Relaxed structures from a DFT study of RhCl3 adsorbed on Rh(111)

They can include metastable forms and reference structures, such as a clean host or a free molecule. Learned potentials proposed many of the starting structures, and made any amorphous part.

A slab (Cl3Rh65), relaxed in rev-vdW-DF2 with the first 32 atoms held:
68
Lattice="10.7803 0 0 -5.3901 9.336 0 0 0 22.5" pbc="T T F"
Rh 0 1.556 6
Rh 2.695 1.556 6
Rh 5.39 1.556 6
Rh 8.085 1.556 6
Rh -1.347 3.89 6
Rh 1.347 3.89 6
Rh 4.043 3.89 6
Rh 6.738 3.89 6
Rh -2.695 6.224 6
Rh 0 6.224 6
Rh 2.695 6.224 6
Rh 5.39 6.224 6
Rh -4.043 8.558 6
Rh -1.348 8.558 6
Rh 1.348 8.558 6
Rh 4.043 8.558 6
Rh 1.347 0.778 8.2
Rh 4.043 0.778 8.2
Rh 6.738 0.778 8.2
Rh 9.433 0.778 8.2
Rh 0 3.112 8.2
Rh 2.695 3.112 8.2
Rh 5.39 3.112 8.2
Rh 8.085 3.112 8.2
Rh -1.347 5.446 8.2
Rh 1.347 5.446 8.2
Rh 4.043 5.446 8.2
Rh 6.738 5.446 8.2
Rh -2.695 7.78 8.2
Rh 0 7.78 8.2
Rh 2.695 7.78 8.2
Rh 5.39 7.78 8.2
Rh 10.772 0.005 10.361
Rh -1.347 2.337 10.359
Rh 1.34 2.338 10.361
Rh 4.034 2.329 10.358
Rh 6.734 2.325 10.357
Rh -2.688 4.673 10.361
Rh 0.01 4.667 10.394
Rh 2.678 4.664 10.387
Rh 5.378 4.676 10.367
Rh -4.045 7.007 10.361
Rh -1.347 7.016 10.392
Rh 1.343 7.001 10.363
Rh 4.036 7.006 10.373
Rh -2.707 9.327 10.37
Rh -0.011 9.325 10.386
Rh 2.705 9.324 10.395
Rh -0.034 1.577 12.54
Rh 2.718 1.565 12.497
Rh 5.402 1.571 12.521
Rh 8.07 1.575 12.528
Rh -1.374 3.89 12.531
Rh 4.059 3.884 12.522
Rh 6.735 3.886 12.523
Rh -2.699 6.202 12.522
Rh -0.005 6.23 12.537
Rh 2.683 6.22 12.53
Rh 5.39 6.185 12.528
Rh -4.035 8.568 12.531
Rh 1.347 8.557 12.534
Rh 1.344 3.898 12.63
Rh -1.343 8.561 12.647
Rh 4.007 8.565 12.598
Rh 1.388 0.981 14.585
Cl 5.295 8.366 14.629
Cl 1.472 3.286 14.921
Cl -1.924 8.972 14.903

A slab (Cl3Rh65), relaxed in rev-vdW-DF2 with the first 32 atoms held:
68
Lattice="10.7803 0 0 -5.3901 9.336 0 0 0 22.5" pbc="T T F"
Rh 0 1.556 6
Rh 2.695 1.556 6
Rh 5.39 1.556 6
Rh 8.085 1.556 6
Rh -1.347 3.89 6
Rh 1.347 3.89 6
Rh 4.043 3.89 6
Rh 6.738 3.89 6
Rh -2.695 6.224 6
Rh 0 6.224 6
Rh 2.695 6.224 6
Rh 5.39 6.224 6
Rh -4.043 8.558 6
Rh -1.348 8.558 6
Rh 1.348 8.558 6
Rh 4.043 8.558 6
Rh 1.347 0.778 8.2
Rh 4.043 0.778 8.2
Rh 6.738 0.778 8.2
Rh 9.433 0.778 8.2
Rh 0 3.112 8.2
Rh 2.695 3.112 8.2
Rh 5.39 3.112 8.2
Rh 8.085 3.112 8.2
Rh -1.347 5.446 8.2
Rh 1.347 5.446 8.2
Rh 4.043 5.446 8.2
Rh 6.738 5.446 8.2
Rh -2.695 7.78 8.2
Rh 0 7.78 8.2
Rh 2.695 7.78 8.2
Rh 5.39 7.78 8.2
Rh 6.739 2.327 10.337
Rh 5.382 0.01 10.375
Rh 10.772 0.006 10.352
Rh -1.343 2.344 10.386
Rh 1.334 2.336 10.373
Rh 4.048 2.323 10.379
Rh -0.019 4.667 10.38
Rh 2.687 4.674 10.359
Rh 5.391 4.667 10.361
Rh 8.077 4.662 10.387
Rh -4.044 7.011 10.375
Rh -1.357 7.005 10.361
Rh 1.338 7.023 10.384
Rh 4.036 7.016 10.375
Rh -2.706 9.332 10.374
Rh 2.692 9.329 10.385
Rh 2.7 1.579 12.515
Rh 8.105 1.552 12.484
Rh 1.357 3.907 12.526
Rh 4.014 3.913 12.526
Rh 6.7 3.916 12.545
Rh -2.709 6.236 12.534
Rh 0.001 6.227 12.518
Rh 2.682 6.224 12.527
Rh 5.378 6.199 12.515
Rh -1.376 8.545 12.524
Rh 0.016 1.573 12.565
Rh 5.365 1.597 12.598
Rh -1.336 3.925 12.609
Rh -4.037 8.55 12.582
Rh 1.319 8.542 12.595
Rh 4.034 8.538 12.568
Cl 5.389 9.329 14.443
Rh 7.141 2.439 14.595
Cl 6.006 0.384 14.677
Cl -1.855 3.832 14.944

A slab (Cl3Rh65), relaxed in rev-vdW-DF2 with the first 32 atoms held:
68
Lattice="10.7803 0 0 -5.3901 9.336 0 0 0 22.5" pbc="T T F"
Rh 0 1.556 6
Rh 2.695 1.556 6
Rh 5.39 1.556 6
Rh 8.085 1.556 6
Rh -1.347 3.89 6
Rh 1.347 3.89 6
Rh 4.043 3.89 6
Rh 6.738 3.89 6
Rh -2.695 6.224 6
Rh 0 6.224 6
Rh 2.695 6.224 6
Rh 5.39 6.224 6
Rh -4.043 8.558 6
Rh -1.348 8.558 6
Rh 1.348 8.558 6
Rh 4.043 8.558 6
Rh 1.347 0.778 8.2
Rh 4.043 0.778 8.2
Rh 6.738 0.778 8.2
Rh 9.433 0.778 8.2
Rh 0 3.112 8.2
Rh 2.695 3.112 8.2
Rh 5.39 3.112 8.2
Rh 8.085 3.112 8.2
Rh -1.347 5.446 8.2
Rh 1.347 5.446 8.2
Rh 4.043 5.446 8.2
Rh 6.738 5.446 8.2
Rh -2.695 7.78 8.2
Rh 0 7.78 8.2
Rh 2.695 7.78 8.2
Rh 5.39 7.78 8.2
Rh 5.382 0.004 10.361
Rh 8.082 0.002 10.36
Rh 1.345 2.325 10.36
Rh 4.04 2.336 10.356
Rh 6.73 2.339 10.361
Rh 9.426 2.333 10.36
Rh -0.013 4.675 10.363
Rh 2.702 4.674 10.36
Rh 5.403 4.667 10.396
Rh 8.072 4.668 10.383
Rh -1.354 7.014 10.384
Rh 1.345 7.008 10.36
Rh 4.046 7.017 10.391
Rh 6.734 7.004 10.364
Rh -2.687 9.325 10.396
Rh 5.379 9.326 10.39
Rh 8.089 1.548 12.504
Rh 0.009 1.571 12.522
Rh 2.679 1.577 12.529
Rh 5.355 1.577 12.522
Rh -1.328 3.893 12.524
Rh 1.344 3.893 12.523
Rh 4.016 3.894 12.529
Rh -2.7 6.227 12.53
Rh 0.008 6.206 12.523
Rh 2.687 6.209 12.522
Rh 5.388 6.227 12.536
Rh -4.046 8.558 12.536
Rh 1.357 8.558 12.505
Rh 6.734 3.899 12.628
Rh -1.356 8.557 12.628
Rh 4.044 8.557 12.652
Rh 6.623 0.84 14.586
Cl 7.063 3.144 14.855
Cl -0.555 8.66 14.86
Cl 3.389 8.945 14.89

A slab (Cl3Rh65), relaxed in rev-vdW-DF2 with the first 32 atoms held:
68
Lattice="10.7803 0 0 -5.3901 9.336 0 0 0 22.5" pbc="T T F"
Rh 0 1.556 6
Rh 2.695 1.556 6
Rh 5.39 1.556 6
Rh 8.085 1.556 6
Rh -1.347 3.89 6
Rh 1.347 3.89 6
Rh 4.043 3.89 6
Rh 6.738 3.89 6
Rh -2.695 6.224 6
Rh 0 6.224 6
Rh 2.695 6.224 6
Rh 5.39 6.224 6
Rh -4.043 8.558 6
Rh -1.348 8.558 6
Rh 1.348 8.558 6
Rh 4.043 8.558 6
Rh 1.347 0.778 8.2
Rh 4.043 0.778 8.2
Rh 6.738 0.778 8.2
Rh 9.433 0.778 8.2
Rh 0 3.112 8.2
Rh 2.695 3.112 8.2
Rh 5.39 3.112 8.2
Rh 8.085 3.112 8.2
Rh -1.347 5.446 8.2
Rh 1.347 5.446 8.2
Rh 4.043 5.446 8.2
Rh 6.738 5.446 8.2
Rh -2.695 7.78 8.2
Rh 0 7.78 8.2
Rh 2.695 7.78 8.2
Rh 5.39 7.78 8.2
Rh 1.335 2.34 10.339
Rh 2.685 0.009 10.381
Rh 8.084 0.003 10.353
Rh 4.036 2.332 10.361
Rh 6.745 2.333 10.373
Rh 9.422 2.341 10.388
Rh -2.68 4.665 10.383
Rh 0.001 4.672 10.37
Rh 2.676 4.668 10.38
Rh 5.389 4.672 10.361
Rh -4.04 7.019 10.38
Rh -1.348 7.01 10.363
Rh 1.343 7.014 10.376
Rh 4.043 7.012 10.367
Rh 0.002 9.333 10.375
Rh 5.388 9.328 10.389
Rh -0.025 1.541 12.48
Rh 2.723 1.567 12.546
Rh 5.359 1.584 12.519
Rh 4.058 3.901 12.526
Rh 6.726 3.903 12.528
Rh -2.704 6.223 12.524
Rh 2.702 6.205 12.511
Rh 5.388 6.211 12.525
Rh -0.011 6.258 12.523
Rh -1.345 8.566 12.532
Rh 8.053 1.576 12.567
Rh -1.365 3.927 12.59
Rh 1.378 3.892 12.602
Rh -4.029 8.531 12.607
Rh 4.037 8.536 12.573
Rh 1.325 8.559 12.576
Cl 8.09 0.005 14.441
Rh 1.215 1.928 14.591
Cl 0.017 3.947 14.677
Cl -3.873 9.02 14.948

A slab (Cl3Rh65), relaxed in rev-vdW-DF2 with the first 32 atoms held:
68
Lattice="10.7803 0 0 -5.3901 9.336 0 0 0 22.5" pbc="T T F"
Rh 0 1.556 6
Rh 2.695 1.556 6
Rh 5.39 1.556 6
Rh 8.085 1.556 6
Rh -1.347 3.89 6
Rh 1.347 3.89 6
Rh 4.043 3.89 6
Rh 6.738 3.89 6
Rh -2.695 6.224 6
Rh 0 6.224 6
Rh 2.695 6.224 6
Rh 5.39 6.224 6
Rh -4.043 8.558 6
Rh -1.348 8.558 6
Rh 1.348 8.558 6
Rh 4.043 8.558 6
Rh 1.347 0.778 8.2
Rh 4.043 0.778 8.2
Rh 6.738 0.778 8.2
Rh 9.433 0.778 8.2
Rh 0 3.112 8.2
Rh 2.695 3.112 8.2
Rh 5.39 3.112 8.2
Rh 8.085 3.112 8.2
Rh -1.347 5.446 8.2
Rh 1.347 5.446 8.2
Rh 4.043 5.446 8.2
Rh 6.738 5.446 8.2
Rh -2.695 7.78 8.2
Rh 0 7.78 8.2
Rh 2.695 7.78 8.2
Rh 5.39 7.78 8.2
Rh 4.036 2.34 10.34
Rh 0 0.004 10.362
Rh 2.698 0.013 10.398
Rh 5.377 0.001 10.37
Rh 8.075 0.005 10.364
Rh 1.349 2.333 10.365
Rh 6.728 2.342 10.371
Rh 9.428 2.335 10.362
Rh 0.005 4.666 10.389
Rh 2.688 4.66 10.378
Rh 5.388 4.661 10.382
Rh 8.07 4.665 10.387
Rh -1.352 7.023 10.397
Rh 1.343 7.003 10.364
Rh 4.039 6.997 10.36
Rh 6.735 7.004 10.362
Rh -0.042 1.542 12.525
Rh 5.41 1.542 12.489
Rh 8.086 1.543 12.529
Rh -1.358 3.899 12.525
Rh 4.044 3.952 12.542
Rh -2.703 6.232 12.528
Rh -0.001 6.224 12.532
Rh 2.689 6.245 12.529
Rh 5.377 6.246 12.531
Rh -4.071 8.547 12.528
Rh 1.36 8.553 12.527
Rh 4.033 8.555 12.523
Rh 2.67 1.55 12.555
Rh 1.314 3.903 12.595
Rh 6.752 3.898 12.621
Rh -1.342 8.554 12.641
Rh 4.293 2.419 14.562
Cl 1.896 2.736 14.646
Cl 6.376 3.39 14.916
Cl -1.216 9.212 14.908
